Relaxed structures: amorphous Al44Ti33Si17La6 oxide

A learned potential made each cell by melting and quenching, and DFT then relaxed it at 0 K.

A cell of the glass, with its volume free (Al16La2O63Si6Ti12), relaxed in r2SCAN+rVV10:
99
Lattice="10.4408 0 0 0 10.4408 0 0 0 10.4408" pbc="T T T"
O 0.688 2.489 0.091
Al 0.173 0.671 0.16
O 3.339 6.473 0.24
Al 6.555 6.314 0.261
O 4.42 9.571 0.27
O 9.036 10.309 0.424
O 3.11 3.828 0.489
O 0.817 7.478 0.629
Ti 7.415 0.832 0.76
Al 8.229 3.875 0.849
Si 2.038 2.76 0.997
O 2.913 1.36 1.06
O 8.628 7.647 1.14
O 9.681 4.808 1.15
O 7.02 5.044 1.415
O 8.389 2.261 1.534
Al 2.399 7.142 1.564
O 5.816 7.28 1.589
Ti 10.061 6.404 1.687
O 2.556 8.927 1.808
O 0.606 0.575 1.915
Ti 4.578 8.897 1.949
O 6.818 10.372 2.242
O 1.355 3.113 2.415
O 1.505 5.88 2.396
Ti 2.236 0.121 2.524
Al 5.873 5.77 2.64
O 4.626 4.577 2.866
O 4.249 10.382 2.933
O 3.678 7.308 3.061
O 9.601 6.613 3.45
O 5.635 2.134 3.457
Ti 1.982 4.483 3.472
La 8.066 8.482 3.586
Al 5.859 0.423 3.759
La 9.421 1.818 3.768
Si 4.748 3.341 3.919
O 6.824 6.117 4.033
O 3.158 2.906 4.086
O 9.714 9.998 4.061
O 1.886 0.125 4.32
O 5.913 9.075 4.297
O 0.539 4.55 4.494
O 7.916 3.582 4.65
Si 3.02 7.265 4.597
O 1.448 7.775 4.642
O 3.014 5.627 4.892
O 7.195 0.719 5.01
Al 0.581 9.365 5.1
Al 2.383 1.664 5.247
Ti 10.242 6.502 5.238
O 0.657 2.157 5.389
O 5.182 4.061 5.379
Ti 7.146 4.906 5.41
O 3.81 8.068 5.702
O 9.619 8.051 5.67
Al 5.459 8.512 5.904
O 3.798 1.139 6.081
Al 0.798 3.79 6.13
O 8.872 5.511 6.171
Al 3.718 4.653 6.271
O 6.314 7.026 6.399
O 2.504 3.4 6.548
Si 7.153 0.517 6.61
O 0.972 5.632 6.621
O 0.761 9.972 6.754
O 6.084 9.774 7.054
O 8.6 10.408 7.064
O 6.86 1.866 7.465
O 6.931 4.667 7.465
O 10.183 3.497 7.593
Al 3.743 1.807 7.664
O 4.024 5.641 7.674
Si 10.02 10.264 7.774
Ti 8.814 4.773 7.985
Ti 5.705 6.468 8.003
Si 1.04 5.926 8.225
O 4.613 3.222 8.316
O 1.759 7.324 8.466
O 4.958 7.951 8.56
O 4.385 0.494 8.702
Ti 6.36 3.094 8.706
O 10.239 1.088 8.784
O 2.366 1.778 8.766
Al 0.877 2.697 8.763
O 9.913 5.994 8.756
O 9.871 8.907 8.826
O 1.736 4.617 8.925
Al 5.417 9.576 8.926
O 7.368 7.084 9.336
O 8.104 3.896 9.513
Al 1.039 8.394 9.58
Ti 3.597 5.055 9.659
O 5.519 5.27 9.7
O 6.948 9.73 9.814
Al 3.134 0.437 9.942
Ti 8.369 8.582 10.004
O 1.566 9.998 9.989
O 6.404 2.008 10.231

A cell of the glass, with its volume free (Al16La2O63Si6Ti12), relaxed in r2SCAN+rVV10:
99
Lattice="10.7405 0 0 0 10.7405 0 0 0 10.7405" pbc="T T T"
O 2.797 7.445 0.019
Si 9.2 7.354 0.272
O 4.731 2.532 0.406
Al 5.778 3.863 0.356
O 1.592 4.254 0.366
O 5.092 5.514 0.381
Ti 8.515 0.225 0.546
Al 1.169 2.543 0.51
O 10.68 6.727 0.573
O 8.308 1.933 0.722
O 5.616 7.966 0.717
O 4.216 10.646 0.663
O 7.921 6.643 0.841
O 9.442 8.929 0.781
Si 0.251 9.595 0.789
O 10.518 0.435 0.892
Al 5.644 9.721 0.887
Ti 8.519 3.861 1.138
Si 3.989 1.392 1.243
O 2.39 1.693 1.391
Ti 0.432 5.053 1.5
O 10.562 2.92 1.6
Al 6.396 6.275 1.565
O 6.807 4.406 1.729
Al 2.399 7.793 1.721
O 1.307 9.119 1.855
O 1.65 6.324 2.298
O 9.495 5.021 2.42
O 8.669 0.052 2.51
O 6.172 10.132 2.494
Ti 9.77 1.591 2.656
O 3.843 7.668 2.743
O 4.48 1.522 2.833
O 8.36 2.788 3.161
O 8.262 8.145 3.165
O 1.06 4.307 3.397
O 3.627 4.543 3.421
O 6.277 6.367 3.356
Al 7.632 9.71 3.381
O 0.262 1.293 3.775
Ti 2.351 5.738 3.926
La 2.365 2.244 4.038
Ti 5.265 0.342 4.078
Al 5.129 5.215 4.109
O 3.852 10.046 4.152
Ti 8.151 6.795 4.275
O 5.993 3.777 4.434
Si 7.543 3.427 4.463
Ti 10.306 4.811 4.476
O 2.012 7.702 4.531
Ti 3.748 8.244 4.457
O 10.081 6.684 4.591
O 8.328 4.866 4.712
O 6.83 10.067 4.901
O 4.053 6.256 5.158
O 1.943 0.471 5.62
O 5.055 1.326 5.606
O 7.827 2.39 5.637
O 1.326 5.499 5.591
O 10.4 3.486 5.656
Al 0.646 7.458 5.787
O 7.592 7.529 5.816
O 0.172 9.149 5.886
O 4.898 8.418 6.079
Si 0.539 10.625 6.266
O 9.939 0.754 6.38
Al 6.551 9.05 6.362
Al 9.331 2.344 6.454
O 2.345 2.877 6.484
Al 1.854 4.45 7.003
Al 2.538 1.256 7.138
Ti 3.795 6.95 7.087
O 10.215 6.922 7.128
O 2.162 7.702 7.139
Si 5.442 1.427 7.23
O 6.454 0.134 7.517
O 6.098 2.798 7.735
O 3.219 5.359 7.694
Ti 8.479 7.018 7.658
O 1.167 0.257 7.836
O 7.679 5.446 7.824
O 7.471 8.697 7.899
O 4.028 1.089 7.95
O 9.021 2.989 8.095
O 0.683 4.609 8.289
Al 7.397 3.768 8.364
O 4.778 7.407 8.612
Al 7.513 10.21 8.765
Al 10.338 3.564 9.135
La 0.927 6.902 9.06
O 9.085 0.107 9.329
Al 0.128 0.336 9.268
O 9.203 7.388 9.392
O 0.491 2.071 9.671
O 0.73 9.532 9.976
O 7.177 3.811 10.091
Ti 4.5 7.053 10.319
O 9.694 4.421 10.545
O 6.933 10.219 10.477

A cell of the glass, with its volume free (Al16La2O63Si6Ti12), relaxed in r2SCAN+rVV10:
99
Lattice="10.5142 0 0 0 10.5142 0 0 0 10.5142" pbc="T T T"
Al 6.287 0.566 0.114
O 9.968 0.256 0.44
Ti 6.168 5.044 0.446
O 5.796 7.128 0.43
Ti 2.891 0.96 0.494
O 0.737 8.045 0.474
O 8.689 8.201 0.646
O 0.031 3.265 0.69
Al 9.281 1.927 0.811
O 3.39 2.746 0.803
O 7.722 1.017 1.035
O 3.284 7.381 0.952
O 6.083 3.39 1.194
Al 8.56 9.933 1.246
O 4.989 0.948 1.273
O 6.731 9.283 1.504
Si 4.771 2.527 1.643
Si 4.682 7.126 1.623
Al 1.742 7.162 1.604
O 0.948 5.628 1.745
O 7.599 5.688 1.697
Ti 9.291 6.06 1.959
O 2.374 0.387 2.104
Al 0.67 3.95 2.208
O 4.924 5.638 2.209
O 9.574 1.915 2.719
O 9.619 4.455 2.93
O 4.841 8.141 2.96
O 8.641 9.901 3.052
O 4.551 2.841 3.218
Ti 6.709 9.107 3.345
O 1.667 3.296 3.374
O 9.629 7.3 3.367
O 1.99 7.628 3.363
Si 9.578 0.582 3.686
Al 2.134 0.341 3.804
O 0.481 10.444 4.008
Al 3.12 3.098 4.189
La 5.832 4.905 4.173
Al 3.514 8.113 4.186
O 7.114 7.614 4.285
Ti 8.916 3.365 4.36
Al 0.545 7.607 4.402
O 6.373 10.484 4.449
O 7.111 2.842 4.453
O 3.402 9.794 4.644
O 8.058 5.146 4.664
O 8.914 1.243 5.01
O 2.7 1.587 5.034
O 3.82 4.273 5.274
Ti 8.506 6.787 5.27
Ti 7.052 1.291 5.547
O 10.359 6.376 5.49
O 3.896 6.969 5.484
O 1.145 8.559 5.762
Al 3.835 0.473 5.881
O 9.767 3.55 5.92
Al 3.048 5.504 6.236
O 5.226 1.466 6.257
O 8.857 8.424 6.43
O 1.54 4.765 6.595
Al 10.322 5.145 6.877
O 6.109 8.724 6.919
O 6.097 6.123 7.027
O 8.584 5.742 7.101
Al 4.825 7.403 7.094
O 7.689 0.54 7.171
O 7.135 3 7.187
Ti 0.11 8.431 7.224
O 3.119 0.503 7.46
La 1.639 2.514 7.539
Ti 7.558 9.297 7.723
Ti 5.511 2.495 7.848
O 3.65 5.973 7.837
O 3.718 8.515 7.798
O 10.221 1.224 7.924
Ti 8.858 2.489 8.009
O 3.895 3.449 8.144
Si 7.321 5.987 8.091
O 0.189 6.873 8.154
O 10.168 3.968 8.342
O 1.36 9.464 8.489
Si 2.998 9.724 8.491
O 9.538 9.231 8.759
O 7.602 7.42 8.873
Si 3.468 4.823 9.001
Al 0.19 0.128 9.315
O 5.746 1.624 9.292
O 7.064 4.948 9.321
O 1.941 4.598 9.458
O 6.839 9.735 9.551
O 1.579 1.278 9.738
O 8.59 2.422 9.688
Al 0.253 4.496 9.939
Ti 9.984 7.61 9.866
O 3.604 10.095 9.939
O 4.521 5.022 10.166
Al 7.029 8.219 10.443
O 9.699 5.839 10.47

A cell of the glass, with its volume free (Al16La2O65Si7Ti12), relaxed in r2SCAN+rVV10:
102
Lattice="10.5491 0 0 0 10.5491 0 0 0 10.5491" pbc="T T T"
O 7.018 6.663 0.32
Al 8.872 9.9 0.305
O 4.435 8.393 0.372
Al 1.055 9.304 0.482
Al 3.669 9.938 0.523
O 4.896 3.309 0.639
La 6.473 1.474 0.928
O 9.929 4.722 1.05
Al 5.585 7.345 1.035
O 8.89 1.036 1.186
O 7.347 9.578 1.241
Si 3.168 5.367 1.342
O 0.906 1.545 1.407
O 7.419 3.954 1.523
O 4.744 5.806 1.583
O 2.045 6.43 1.646
O 10.109 9.121 1.578
O 3.91 0.708 1.79
Ti 2.803 2.174 1.756
O 2.277 9.23 1.821
Al 5.754 4.309 2.115
Si 10.035 1.455 2.225
Si 8.878 4.273 2.167
O 2.946 4.062 2.3
O 6.054 7.954 2.645
Al 2.125 7.737 2.743
Si 6.872 9.365 2.742
O 9.513 2.868 2.888
O 5.677 2.737 2.985
O 6.175 0.249 3.146
Al 9.986 9.091 3.367
O 10.124 0.39 3.475
O 8.757 5.155 3.522
O 3.683 7.806 3.538
O 2.583 2.003 3.595
O 5.961 5.326 3.716
O 0.772 7.963 3.826
O 8.059 9.035 3.863
La 3.747 10.28 4.004
Ti 5.154 6.976 4.234
O 0.738 4.307 4.267
Ti 6.547 2.031 4.403
Ti 2.432 3.822 4.397
O 3.136 5.451 4.736
O 7.693 3.371 4.906
Al 7.415 5.284 4.876
O 5.616 8.997 4.921
Ti 9.715 3.859 5.014
O 7.099 7.04 5.131
O 7.695 0.756 5.291
O 9.98 9.237 5.283
Ti 9.441 0.457 5.4
Si 7.136 8.628 5.376
O 10.201 2.08 5.554
O 5.34 2.347 5.687
Al 0.745 8.169 5.735
O 2.589 8.375 5.758
O 8.944 5.386 5.915
O 2.629 0.496 6.126
Al 2.839 6.577 6.136
O 4.69 6.777 6.05
O 2.502 3.179 6.162
O 0.998 6.48 6.318
O 6.365 4.819 6.508
O 7.499 9.204 6.827
Si 2.446 1.848 7.031
O 10.353 3.87 6.976
Al 2.553 9.524 7.089
Ti 6.215 3.106 7.157
O 9.454 0.45 7.326
Ti 10.088 5.806 7.344
O 0.919 9.075 7.418
Ti 5.172 5.883 7.603
O 5.897 1.036 7.746
Ti 9.874 2.319 7.728
O 7.903 2.472 7.683
O 9.5 7.436 7.732
Ti 7.627 0.287 7.787
O 3.203 6.337 7.923
O 1.177 1.597 8.023
O 3.99 9.666 7.995
O 3.636 1.838 8.193
O 6.332 6.939 8.343
O 5.023 4.024 8.432
Si 4.579 0.499 8.516
Al 10.394 8.677 8.774
O 8.753 5.241 8.995
O 0.714 5.346 8.954
Al 2.068 6.389 9.323
Ti 7.913 6.868 9.367
O 7.757 0.172 9.513
O 10.193 2.687 9.555
Al 3.864 3.508 9.76
O 1.202 7.892 9.83
O 8.901 8.362 9.842
Al 1.103 1.359 9.931
Al 10.069 4.445 9.911
O 10.448 10.273 9.877
O 4.884 0.42 10.079
O 2.239 10.48 10.204
O 3.093 5.16 10.254
O 2.446 2.602 10.393

A cell of the glass, with its volume free (Al16La2O63Si6Ti12), relaxed in r2SCAN+rVV10:
99
Lattice="10.5122 0 0 0 10.5122 0 0 0 10.5122" pbc="T T T"
O 9.689 2.291 0.038
Ti 2.88 4.581 0.133
O 9.091 4.977 0.069
Ti 9.007 9.059 0.241
O 8.036 0.526 0.315
O 9.955 7.585 0.504
O 2.767 6.297 0.556
Al 0.938 2.592 0.697
Si 5.628 3.185 0.7
O 5.194 7.924 0.838
Ti 1.473 10.207 0.834
La 5.971 10.132 0.862
O 4.637 4.451 1.049
Ti 1.198 7.27 1.031
O 4.93 1.781 1.182
O 10.209 10.253 1.345
O 2.498 3.146 1.434
O 7.055 3.375 1.391
Al 8.068 4.776 1.481
Al 9.218 1.273 1.555
O 7.211 6.324 1.779
O 7.896 8.908 1.891
O 2.804 0.275 2.15
Al 3.48 1.907 2.194
O 0.843 5.87 2.202
O 1.684 8.517 2.199
O 0.184 2.135 2.272
La 4.696 6.622 2.676
Si 7.871 7.517 2.71
O 9.106 4.565 2.856
O 8.589 1.184 3.22
Si 10.157 5.688 3.279
O 9.351 7.125 3.284
Al 2.384 9.524 3.545
O 4.06 8.601 3.57
O 4.325 2.439 3.685
O 6.229 10.401 3.724
Al 0.297 1.604 3.951
O 6.883 7.628 3.994
O 0.704 10.384 4.02
O 3.162 4.875 4.07
Si 7.708 0.331 4.252
O 1.854 2.45 4.428
Si 4.434 3.893 4.408
O 5.78 4.759 4.363
O 3.239 0.112 4.673
O 0.346 5.31 4.718
O 8.619 9.538 4.714
Al 4.832 9.823 4.678
Al 1.677 4.184 4.842
O 1.712 8.265 5.015
Ti 10.492 9.209 5.303
Al 3.392 1.711 5.356
Al 7.854 8.017 5.519
O 10.201 2.032 5.619
O 7.504 1.133 5.67
O 8.037 3.806 5.836
O 4.09 3.34 5.915
Al 6.713 4.927 5.896
O 9.559 7.557 5.871
O 5.028 0.697 6.139
O 4.453 8.827 6.218
O 4.304 6.391 6.339
O 7.034 6.589 6.323
Ti 2.843 7.742 6.345
O 1.758 3.833 6.618
O 6.859 9.031 6.642
Ti 8.604 2.388 6.702
O 0.262 9.915 6.85
Al 0.993 2.209 6.921
Ti 0.074 6.354 6.942
Al 5.67 7.599 6.927
O 2.545 1.299 6.992
O 2.02 6.217 6.955
Al 6.561 0.226 7.129
Ti 3.456 4.816 7.151
O 5.786 4.436 7.35
Ti 3.812 10.385 7.429
O 2.492 8.999 7.708
O 9.966 4.945 7.759
O 7.823 1.043 8.035
O 10.17 2.179 8.099
O 0.183 7.481 8.256
O 8.032 3.5 8.471
Al 0.758 9.121 8.493
O 5.176 10.476 8.537
O 5.205 7.51 8.59
Si 6.545 4.111 8.749
O 3.486 4.575 8.875
Al 9.079 1.077 9.287
Ti 9.777 4.006 9.338
O 9.879 9.985 9.279
O 5.723 2.989 9.597
O 6.648 5.412 9.7
O 7.422 8.526 9.867
Ti 6.193 7.183 9.989
O 1.102 4.025 10.092
O 1.63 8.847 10.14
O 1.634 1.16 10.371

A cell of the glass, with its volume free (Al15La3O63Si6Ti12), relaxed in r2SCAN+rVV10:
99
Lattice="10.482 0 0 0 10.482 0 0 0 10.482" pbc="T T T"
Ti 8.954 0.907 0.004
O 4.621 1.889 0.015
O 7.237 1.807 0.147
O 2.068 5.899 0.197
Ti 0.872 3.722 0.253
O 9.962 7.99 0.483
O 9.721 2.592 0.602
O 3.328 8.04 0.868
Al 3.606 2.932 1.142
Al 8.573 3.873 1.052
O 9.907 5.071 1.169
Al 1.981 0.783 1.265
O 5.751 10.08 1.387
Si 2.454 6.799 1.477
O 8.831 10.415 1.463
La 5.606 7.678 1.663
O 2.029 3.673 1.767
Ti 9.934 6.804 1.822
O 3.359 1.428 2.186
O 4.827 3.677 2.182
O 1.155 7.142 2.379
O 0.749 0.804 2.459
O 3.596 6.144 2.455
O 8.013 3.514 2.616
O 8.528 7.657 2.641
Al 8.661 9.414 2.883
La 5.54 1.206 3.092
Si 4.415 4.902 3.132
O 5.794 5.77 3.459
La 1.148 3.123 3.789
O 7.294 10.025 3.763
Al 0.993 10.397 3.904
O 2.321 9.314 3.984
O 0.017 5.168 4.122
O 9.933 9.54 4.188
Al 8.055 3.498 4.309
O 4.921 9.418 4.262
O 3.559 4.368 4.387
O 6.351 3.125 4.666
O 1.314 1.198 5.009
Si 3.506 9.386 5.04
O 9.209 2.392 5.092
O 8.073 5.047 5.247
Ti 6.456 5.992 5.164
O 6.69 7.682 5.29
O 9.34 7.359 5.541
Ti 6.632 9.605 5.46
O 6.088 0.889 5.716
Ti 9.91 5.663 5.655
Si 9.629 8.916 5.715
O 3.496 0.266 6.017
Si 6.148 2.439 6.144
O 3.371 8.061 6.061
O 2.114 3.385 6.207
Al 3.731 4.387 6.17
O 4.902 5.828 6.183
O 8.335 9.689 6.302
Al 2.167 1.554 6.496
O 0.568 9.024 6.491
O 4.711 2.99 6.649
O 1.113 6.19 6.761
Ti 9.541 2.363 6.931
O 10.121 4.101 6.852
O 7.451 2.899 7.005
O 5.482 9.141 7.11
Al 4.815 7.404 7.206
Ti 1.811 7.929 7.268
O 0.641 1.441 7.528
Al 1.366 4.51 7.476
Al 4.247 10.434 7.738
O 3.171 4.756 7.898
O 3.084 1.502 8.143
O 6.336 6.818 8.086
O 2.551 9.64 8.081
O 5.743 1.462 8.402
O 3.525 7.271 8.53
O 9.1 8.041 8.495
O 8.849 1.976 8.682
O 5.748 4.094 8.745
Ti 4.293 2.883 8.798
Ti 7.347 8.287 8.874
Al 1.514 0.646 9.042
Ti 7.178 2.79 8.985
O 0.771 4.201 9.075
O 1.19 7.941 9.073
O 4.634 9.68 9.427
Al 3.448 5.627 9.541
Si 10.253 8.589 9.514
O 10.291 10.242 9.493
Al 6.428 5.663 9.556
O 7.42 9.991 9.553
Al 3.022 8.767 9.7
O 3.411 3.871 10.107
O 7.682 4.417 10.09
Ti 5.797 0.379 10.246
O 1.546 1.935 10.393
O 7.19 7.275 10.37
O 4.961 6.019 10.453
O 2.167 10.111 10.478
